Relaxed structures: P-3m1 PtSe2(0001) on P63mc AlN(0001)B

3 cells of PtSe2(0001) on 4 of AlN(0001)B, with [01-10] along [11-20]; the film is strained by −4.0% and −4.0% in the plane and +6.4% along its normal. The learned potential PET-MAD placed the film on the substrate, for up to three pairs of terminations. DFT then relaxed up to 6 Å on each side of the interface, with the rest of the substrate held and the rest of the film rigid, and the same atoms of each slab alone.

The interface (36 Al, 36 N, 9 Pt and 18 Se atoms), relaxed in r2SCAN+rVV10:
99
Lattice="6.2031 0 0 3.1016 5.3721 0 0 0 51.2" pbc="T T F"
Al 1.517 0.88 6.826
Al 4.677 0.877 6.824
Al 3.097 3.615 6.824
N 3.099 1.79 7.047
N 6.198 1.747 7.079
N 4.606 4.501 7.081
N 7.786 4.497 7.079
Al 6.202 1.835 8.935
Al 4.692 4.454 8.935
Al 7.715 4.454 8.935
Al 3.101 1.791 9.058
N 1.55 0.896 9.548
N 4.652 0.895 9.549
N 3.101 3.581 9.548
N 6.204 3.58 9.595
Al 1.551 0.895 11.459
Al 4.652 0.895 11.459
Al 3.102 3.581 11.459
Al 6.203 3.581 11.459
N 3.102 1.791 12.047
N 6.203 1.791 12.047
N 4.652 4.477 12.047
N 7.754 4.477 12.047
Al 3.102 1.791 13.945
Al 6.203 1.791 13.945
Al 4.652 4.477 13.945
Al 7.754 4.477 13.945
N 1.551 0.895 14.533
N 4.652 0.895 14.533
N 3.102 3.581 14.533
N 6.203 3.581 14.533
Al 1.551 0.895 16.431
Al 4.652 0.895 16.431
Al 3.102 3.581 16.431
Al 6.203 3.581 16.431
N 3.102 1.791 17.019
N 6.203 1.791 17.019
N 4.652 4.477 17.019
N 7.754 4.477 17.019
Al 3.102 1.791 18.917
Al 6.203 1.791 18.917
Al 4.652 4.477 18.917
Al 7.754 4.477 18.917
N 1.551 0.895 19.505
N 4.652 0.895 19.505
N 3.102 3.581 19.505
N 6.203 3.581 19.505
Al 1.551 0.895 21.403
Al 4.652 0.895 21.403
Al 3.102 3.581 21.403
Al 6.203 3.581 21.403
N 3.102 1.791 21.991
N 6.203 1.791 21.991
N 4.652 4.477 21.991
N 7.754 4.477 21.991
Al 3.102 1.806 23.898
Al 6.204 1.791 23.874
Al 4.64 4.469 23.898
Al 7.769 4.469 23.898
N 1.557 0.892 24.424
N 4.648 0.893 24.424
N 6.204 3.587 24.424
N 3.103 3.582 24.612
Al 1.476 0.94 26.295
Al 4.731 0.94 26.294
Al 6.205 3.493 26.294
Al 3.103 3.582 26.636
N 6.205 1.791 26.826
N 3.103 1.666 27.03
N 4.763 4.54 27.03
N 7.648 4.54 27.029
Al 3.104 0 27.932
Se 6.238 1.786 30.252
Se 3.136 3.578 30.276
Se 6.237 5.366 30.366
Pt 4.184 1.806 31.678
Pt 7.285 3.552 31.679
Pt 4.146 5.367 31.68
Se 2.098 1.789 33.07
Se 5.204 3.564 33.07
Se 8.315 5.368 33.07
Se 4.169 1.789 36.156
Se 7.271 3.58 36.156
Se 4.169 5.371 36.156
Pt 5.202 0 37.553
Pt 2.1 1.79 37.553
Pt 5.202 3.581 37.553
Se 3.134 0 38.95
Se 6.235 1.791 38.95
Se 3.134 3.582 38.95
Se 4.174 1.789 41.793
Se 7.275 3.579 41.793
Se 4.174 5.37 41.793
Pt 2.107 1.79 43.172
Pt 5.209 3.581 43.172
Pt 8.31 5.371 43.172
Se 3.14 0 44.575
Se 6.242 1.791 44.575
Se 3.141 3.582 44.575

The strained slab of P-3m1 PtSe2(0001) alone (9 Pt and 18 Se atoms), relaxed in r2SCAN+rVV10:
27
Lattice="6.2031 0 0 3.1016 5.3721 0 0 0 28" pbc="T T F"
Se 6.253 1.777 6.811
Se 3.151 3.568 6.81
Se 6.253 5.358 6.811
Pt 4.185 1.777 8.196
Pt 7.287 3.567 8.196
Pt 4.185 5.358 8.196
Se 2.117 1.776 9.575
Se 5.219 3.567 9.575
Se 8.32 5.359 9.575
Se 4.183 1.777 12.635
Se 7.284 3.568 12.635
Se 4.183 5.359 12.635
Pt 2.114 1.778 14.032
Pt 5.215 3.569 14.032
Pt 8.317 5.36 14.032
Se 6.249 1.779 15.429
Se 3.147 3.57 15.429
Se 6.249 5.361 15.429
Se 4.187 1.777 18.272
Se 7.288 3.567 18.272
Se 4.187 5.358 18.272
Pt 2.12 1.778 19.651
Pt 5.222 3.569 19.651
Pt 8.323 5.36 19.651
Se 6.255 1.779 21.054
Se 3.154 3.57 21.054
Se 6.255 5.36 21.054

The interface (36 Al, 36 N, 9 Pt and 18 Se atoms), relaxed in r2SCAN+rVV10:
99
Lattice="6.2031 0 0 3.1016 5.3721 0 0 0 51.2" pbc="T T F"
N 3.1 5.369 6.508
Al 1.361 0.788 7.592
Al 4.839 0.787 7.591
Al 3.099 3.798 7.592
N 3.099 1.789 7.956
Al 6.2 3.582 8.218
N 6.2 1.818 8.425
N 4.672 4.463 8.427
N 7.728 4.463 8.426
Al 3.1 1.791 10.067
Al 6.202 1.767 10.291
Al 4.63 4.489 10.293
Al 7.775 4.49 10.293
N 1.576 0.911 10.817
N 4.624 0.911 10.817
N 3.1 3.551 10.817
N 6.202 3.581 10.834
Al 1.551 0.895 12.72
Al 4.652 0.895 12.72
Al 3.102 3.581 12.72
Al 6.203 3.581 12.72
N 3.102 1.791 13.308
N 6.203 1.791 13.308
N 4.652 4.477 13.308
N 7.754 4.477 13.308
Al 3.102 1.791 15.206
Al 6.203 1.791 15.206
Al 4.652 4.477 15.206
Al 7.754 4.477 15.206
N 1.551 0.895 15.794
N 4.652 0.895 15.794
N 3.102 3.581 15.794
N 6.203 3.581 15.794
Al 1.551 0.895 17.691
Al 4.652 0.895 17.691
Al 3.102 3.581 17.691
Al 6.203 3.581 17.691
N 3.102 1.791 18.28
N 6.203 1.791 18.28
N 4.652 4.477 18.28
N 7.754 4.477 18.28
Al 3.102 1.791 20.177
Al 6.203 1.791 20.177
Al 4.652 4.477 20.177
Al 7.754 4.477 20.177
N 1.551 0.895 20.766
N 4.652 0.895 20.766
N 3.102 3.581 20.766
N 6.203 3.581 20.766
Al 1.551 0.895 22.663
Al 4.652 0.895 22.663
Al 3.102 3.581 22.663
Al 6.203 3.581 22.663
N 7.754 4.477 23.24
N 3.106 1.792 23.252
N 6.199 1.793 23.252
N 4.652 4.472 23.252
Al 7.753 4.476 25.123
Al 3.081 1.776 25.155
Al 6.225 1.78 25.155
Al 4.65 4.501 25.155
N 1.55 0.895 25.695
N 4.655 0.872 25.726
N 3.08 3.59 25.725
N 6.221 3.595 25.726
Al 1.55 0.895 27.646
Al 4.658 1.091 27.599
Al 3.268 3.477 27.598
Al 6.029 3.489 27.599
N 3.088 1.773 28.108
N 6.223 1.788 28.109
N 4.642 4.496 28.108
Se 7.741 4.474 30.655
Se 1.538 0.891 30.755
Se 4.641 2.682 30.751
Pt 5.673 0.892 32.101
Pt 2.573 2.683 32.1
Pt 5.674 4.472 32.101
Se 3.596 0.91 33.483
Se 6.698 2.665 33.483
Se 3.626 4.472 33.483
Se 1.542 0.886 36.411
Se 4.644 2.676 36.411
Se 7.745 4.467 36.411
Pt 5.676 0.886 37.809
Pt 2.575 2.677 37.809
Pt 5.676 4.468 37.809
Se 3.608 0.887 39.206
Se 6.71 2.678 39.206
Se 3.608 4.469 39.206
Se 1.546 0.885 42.049
Se 4.648 2.676 42.049
Se 7.749 4.466 42.049
Pt 5.683 0.886 43.428
Pt 2.581 2.677 43.428
Pt 5.683 4.468 43.428
Se 3.615 0.887 44.83
Se 6.716 2.678 44.83
Se 3.615 4.468 44.83
